Relaxed crystal structures

Mg8B12O25Te (P-43m), relaxed in r2SCAN:
{"group": "P-43m", "cell": {"a": 7.667}, "sites": [["Mg", "4e", 0.1629, 0.1629, 0.1629], ["Mg", "4e", 0.6911, 0.6911, 0.6911], ["B", "12h", 0.2485, 0.5, 0], ["O", "12i", 0.1424, 0.1424, 0.4255], ["O", "12i", 0.6465, 0.6465, 0.9322], ["O", "1a", 0, 0, 0], ["Te", "1b", 0.5, 0.5, 0.5]]}

Mg4B6O12(O2) (Fmm2), relaxed in r2SCAN:
{"group": "Fmm2", "cell": {"a": 10.693, "b": 10.801, "c": 7.564}, "sites": [["Mg", "8c", 0, 0.1757, 0], ["Mg", "8d", 0.1608, 0, 0.3356], ["B", "8b", 0.25, 0.25, 0.4241], ["B", "16e", 0.1266, 0.1235, 0.6734], ["O", "8c", 0, 0.0699, 0.2141], ["O", "8c", 0, 0.1383, 0.7497], ["O", "8d", 0.1467, 0, 0.5955], ["O", "16e", 0.141, 0.2157, 0.532], ["O", "16e", 0.217, 0.1394, 0.8183]]}

Rb2MgB2O5 (C2), relaxed in r2SCAN:
{"group": "C2", "cell": {"a": 6.646, "b": 8.958, "c": 6.276, "beta": 113.08}, "sites": [["Rb", "4c", 0.6736, 0.826, 0.3171], ["Mg", "2a", 0, -0.0534, 0], ["B", "4c", 0.2054, 0.6596, 0.1257], ["O", "2a", 0, 0.5892, 0], ["O", "4c", 0.2114, 0.8034, 0.1981], ["O", "4c", 0.3855, 0.5743, 0.1717]]}

Mg11BeB18O39 (P3m1), relaxed in r2SCAN:
{"group": "P3m1", "cell": {"a": 10.542, "c": 6.41}, "sites": [["Be", "1a", 0, 0, 0.3503], ["Mg", "3d", 0.8992, 0.1008, 0.9155], ["Mg", "1b", "1/3", "2/3", 0.6438], ["Mg", "3d", 0.2306, 0.7694, 0.227], ["Mg", "1c", "2/3", "1/3", 0.9786], ["Mg", "3d", 0.5642, 0.4358, 0.5592], ["B", "6e", 0.0017, 0.2467, 0.4987], ["B", "6e", 0.3326, 0.9183, 0.8315], ["B", "6e", 0.6676, 0.5833, 0.1682], ["O", "1a", 0, 0, 0.0488], ["O", "1b", "1/3", "2/3", 0.3315], ["O", "1c", "2/3", "1/3", 0.6666], ["O", "3d", 0.9154, 0.0846, 0.455], ["O", "3d", 0.8125, 0.1875, 0.0863], ["O", "6e", 0.2743, 0.2716, 0.7242], ["O", "3d", 0.2408, 0.7592, 0.7974], ["O", "3d", 0.1497, 0.8503, 0.4242], ["O", "6e", 0.6128, 0.9452, 0.0563], ["O", "3d", 0.5752, 0.4248, 0.139], ["O", "3d", 0.4817, 0.5183, 0.7531], ["O", "6e", 0.9429, 0.6138, 0.3919]]}

Mg11HgB18O39 (P3m1), relaxed in r2SCAN:
{"group": "P3m1", "cell": {"a": 10.599, "c": 6.527}, "sites": [["Hg", "1a", 0, 0, 0.2576], ["Mg", "3d", 0.8934, 0.1066, 0.8803], ["Mg", "1b", "1/3", "2/3", 0.6436], ["Mg", "3d", 0.2296, 0.7704, 0.2304], ["Mg", "1c", "2/3", "1/3", 0.9768], ["Mg", "3d", 0.5624, 0.4376, 0.5637], ["B", "6e", 1.0006, 0.2519, 0.5014], ["B", "6e", 0.334, 0.9154, 0.8348], ["B", "6e", 0.6666, 0.5838, 0.1658], ["O", "1a", 0, 0, 0.9357], ["O", "1b", "1/3", "2/3", 0.3342], ["O", "1c", "2/3", "1/3", 0.6666], ["O", "3d", 0.9066, 0.0934, 0.4794], ["O", "3d", 0.815, 0.185, 0.0895], ["O", "6e", 0.2834, 0.2825, 0.7211], ["O", "3d", 0.2422, 0.7578, 0.8012], ["O", "3d", 0.148, 0.852, 0.4258], ["O", "6e", 0.6128, 0.944, 0.0556], ["O", "3d", 0.5746, 0.4254, 0.1306], ["O", "3d", 0.4804, 0.5196, 0.7586], ["O", "6e", 0.9467, 0.6109, 0.3872]]}

Hg4B6O13 (I-43m), relaxed in r2SCAN:
{"group": "I-43m", "cell": {"a": 7.892}, "sites": [["Hg", "8c", 0.1575, 0.1575, 0.1575], ["B", "12d", 0.25, 0.5, 0], ["O", "24g", 0.1467, 0.1467, 0.4437], ["O", "2a", 0, 0, 0]]}

Mg10Hg2B18O39 (P3m1), relaxed in r2SCAN:
{"group": "P3m1", "cell": {"a": 10.617, "c": 6.578}, "sites": [["Hg", "1a", 0, 0, 0.2576], ["Hg", "1b", "1/3", "2/3", 0.5912], ["Mg", "3d", 0.8927, 0.1073, 0.8811], ["Mg", "3d", 0.2264, 0.7736, 0.2147], ["Mg", "1c", "2/3", "1/3", 0.9766], ["Mg", "3d", 0.5621, 0.4379, 0.5643], ["B", "6e", 0.0006, 0.2523, 0.5004], ["B", "6e", 0.3346, 0.9173, 0.8361], ["B", "6e", 0.6673, 0.5826, 0.1672], ["O", "1a", 0, 0, 0.9371], ["O", "1b", "1/3", "2/3", 0.2715], ["O", "1c", "2/3", "1/3", 0.6676], ["O", "3d", 0.9063, 0.0937, 0.4776], ["O", "3d", 0.8145, 0.1855, 0.0916], ["O", "6e", 0.2837, 0.2824, 0.7192], ["O", "3d", 0.2407, 0.7593, 0.8149], ["O", "3d", 0.1487, 0.8513, 0.4253], ["O", "6e", 0.6166, 0.9487, 0.0542], ["O", "3d", 0.5753, 0.4247, 0.1329], ["O", "3d", 0.4808, 0.5192, 0.7613], ["O", "6e", 0.9466, 0.6106, 0.387]]}

Mg4B6O13 (I-43m), relaxed in HSEsol:
{"group": "I-43m", "cell": {"a": 7.434}, "sites": [["Mg", "8c", 0.1553, 0.1553, 0.1553], ["B", "12d", 0.25, 0.5, 0], ["O", "24g", 0.1408, 0.1408, 0.4166], ["O", "2a", 0, 0, 0]]}

Mg3HgB6O13 (Cm), relaxed in r2SCAN:
{"group": "Cm", "cell": {"a": 18.541, "b": 10.641, "c": 6.59, "beta": 90}, "sites": [["Hg", "2a", -0.0001, 0, 0.2698], ["Hg", "2a", 0.9113, 0, 0.9079], ["Hg", "2a", 0.3345, 0, 0.5932], ["Mg", "4b", 0.0595, 0.168, 0.8809], ["Mg", "2a", 0.2258, 0, 0.2137], ["Mg", "4b", 0.8863, 0.339, 0.2138], ["Mg", "2a", 0.6666, 0, 0.9792], ["Mg", "2a", 0.5623, 0, 0.5671], ["Mg", "4b", 0.7201, 0.8427, 0.5659], ["B", "4b", 0.8734, 0.1274, 0.498], ["B", "4b", 0.9998, 0.7477, 0.5029], ["B", "4b", 0.1269, 0.1261, 0.5002], ["B", "4b", 0.7095, 0.6255, 0.836], ["B", "4b", 0.8325, 0.2506, 0.8354], ["B", "4b", 0.4587, 0.1241, 0.8393], ["B", "4b", 0.0422, 0.6243, 0.171], ["B", "4b", 0.6664, 0.7512, 0.1684], ["B", "4b", 0.29, 0.6252, 0.1654], ["O", "2a", 0.0257, 0, 0.9531], ["O", "2a", 0.3327, 0, 0.2732], ["O", "2a", 0.6667, 0, 0.6689], ["O", "2a", 0.9047, 0, 0.4717], ["O", "4b", 0.0478, 0.1425, 0.4818], ["O", "2a", 0.8097, 0, 0.0904], ["O", "4b", 0.0931, 0.2803, 0.0957], ["O", "4b", 0.0001, 0.2825, 0.7225], ["O", "4b", 0.8554, 0.8578, 0.7134], ["O", "4b", 0.1435, 0.856, 0.7164], ["O", "2a", 0.2411, 0, 0.8169], ["O", "4b", 0.8802, 0.3611, 0.8178], ["O", "2a", 0.1481, 0, 0.4246], ["O", "4b", 0.9262, 0.2226, 0.4253], ["O", "4b", 0.8328, 0.7825, 0.0527], ["O", "4b", 0.691, 0.3591, 0.0533], ["O", "4b", 0.4746, 0.858, 0.0575], ["O", "2a", 0.575, 0, 0.1365], ["O", "4b", 0.7118, 0.862, 0.1331], ["O", "2a", 0.481, 0, 0.7644], ["O", "4b", 0.7604, 0.7192, 0.761], ["O", "4b", 0.1685, 0.7788, 0.3867], ["O", "4b", 0.5265, 0.8631, 0.3905], ["O", "4b", 0.3052, 0.3566, 0.3839]]}

Mg3HgB6O13 (Cmm2), relaxed in r2SCAN:
{"group": "Cmm2", "cell": {"a": 10.736, "b": 10.642, "c": 7.592}, "sites": [["Hg", "4d", 0.1327, 0, 0.1324], ["Mg", "4e", 0, 0.1685, 0.8223], ["Mg", "4d", 0.6575, 0, 0.657], ["Mg", "4e", 0, 0.6568, 0.3412], ["B", "8f", 0.1262, 0.1261, 0.4991], ["B", "8f", 0.376, 0.1249, 0.0009], ["B", "4c", 0.25, 0.25, 0.2519], ["B", "4c", 0.25, 0.25, 0.7504], ["O", "2a", 0, 0, 0.9221], ["O", "2b", 0, 0.5, 0.5012], ["O", "4d", 0.1462, 0, 0.4241], ["O", "8f", 0.2865, 0.1407, 0.1452], ["O", "4e", 0, 0.1433, 0.573], ["O", "8f", 0.1398, 0.2813, 0.8582], ["O", "4d", 0.6395, 0, 0.9192], ["O", "8f", 0.7813, 0.1391, 0.6428], ["O", "4e", 0, 0.6433, 0.0795], ["O", "8f", 0.6399, 0.2798, 0.36]]}

Mg3HgB6O13 (R3m), relaxed in r2SCAN:
{"group": "R3m", "cell": {"a": 10.632, "c": 6.628}, "sites": [["Hg", "3a", 0, 0, 0.2577], ["Mg", "9b", 0.1076, 0.8924, 0.8821], ["B", "18c", 0.9988, 0.749, 0.5017], ["O", "3a", 0, 0, 0.9394], ["O", "9b", 0.0929, 0.9071, 0.4795], ["O", "9b", 0.1851, 0.8149, 0.0941], ["O", "18c", 0.7163, 0.7181, 0.719]]}

Mg3HgB6O13 (Cmc21), relaxed in r2SCAN:
{"group": "Cmc2_1", "cell": {"a": 10.625, "b": 10.77, "c": 7.562}, "sites": [["Hg", "4a", 0, 0.3802, 0.1234], ["Mg", "4a", 0, 0.0831, 0.1566], ["Mg", "8b", 0.1617, 0.2443, 0.8334], ["B", "8b", 0.1245, 0.3749, 0.5014], ["B", "8b", 0.126, 0.1257, 0.4988], ["B", "8b", 0.2486, 0.5016, 0.2521], ["O", "4a", 0, 0.2168, 0.969], ["O", "4a", 0, 0.3917, 0.4244], ["O", "8b", 0.1382, 0.5365, 0.1482], ["O", "4a", 0, 0.1084, 0.418], ["O", "8b", 0.28, 0.3872, 0.8577], ["O", "8b", 0.2804, 0.1077, 0.8616], ["O", "8b", 0.1407, 0.9676, 0.1417], ["O", "8b", 0.1435, 0.2493, 0.5775]]}

Mg10Hg2B18O39 (Cm), relaxed in r2SCAN:
{"group": "Cm", "cell": {"a": 18.58, "b": 10.616, "c": 6.509, "beta": 89.56}, "sites": [["Hg", "2a", 0.9154, 0, 0.9151], ["Hg", "2a", 0.2477, 0, 0.2452], ["Mg", "2a", 0.0038, 0, 0.326], ["Mg", "4b", 0.059, 0.1598, 0.8972], ["Mg", "2a", 0.3373, 0, 0.6591], ["Mg", "4b", 0.3892, 0.1617, 0.2296], ["Mg", "2a", 0.6669, 0, 0.9794], ["Mg", "2a", 0.5634, 0, 0.5649], ["Mg", "4b", 0.7195, 0.1566, 0.5626], ["B", "4b", 0.8744, 0.1246, 0.4981], ["B", "4b", 0.0002, 0.2502, 0.5045], ["B", "4b", 0.1249, 0.1262, 0.4961], ["B", "4b", 0.2088, 0.1248, 0.8281], ["B", "4b", 0.3332, 0.2498, 0.8333], ["B", "4b", 0.4595, 0.1256, 0.8379], ["B", "4b", 0.5422, 0.1241, 0.1708], ["B", "4b", 0.6663, 0.2489, 0.1652], ["B", "4b", 0.7908, 0.1254, 0.1649], ["O", "2a", 0.0219, 0, 0.0217], ["O", "2a", 0.3541, 0, 0.3546], ["O", "2a", 0.6668, 0, 0.6667], ["O", "2a", 0.907, 0, 0.4603], ["O", "4b", 0.0464, 0.1402, 0.4716], ["O", "2a", 0.8102, 0, 0.0876], ["O", "4b", 0.0937, 0.2826, 0.0923], ["O", "4b", 0.0012, 0.2777, 0.7267], ["O", "4b", 0.8565, 0.1387, 0.717], ["O", "4b", 0.1413, 0.1424, 0.7146], ["O", "2a", 0.2413, 0, 0.7938], ["O", "4b", 0.381, 0.1392, 0.8061], ["O", "2a", 0.1424, 0, 0.417], ["O", "4b", 0.4274, 0.2805, 0.4271], ["O", "4b", 0.3329, 0.2777, 0.0549], ["O", "4b", 0.1892, 0.1396, 0.0463], ["O", "4b", 0.4741, 0.1412, 0.0583], ["O", "2a", 0.5749, 0, 0.1375], ["O", "4b", 0.7127, 0.1385, 0.1322], ["O", "2a", 0.4814, 0, 0.7609], ["O", "4b", 0.761, 0.2814, 0.7542], ["O", "4b", 0.6672, 0.2783, 0.3853], ["O", "4b", 0.5265, 0.138, 0.3926], ["O", "4b", 0.806, 0.1423, 0.3856]]}
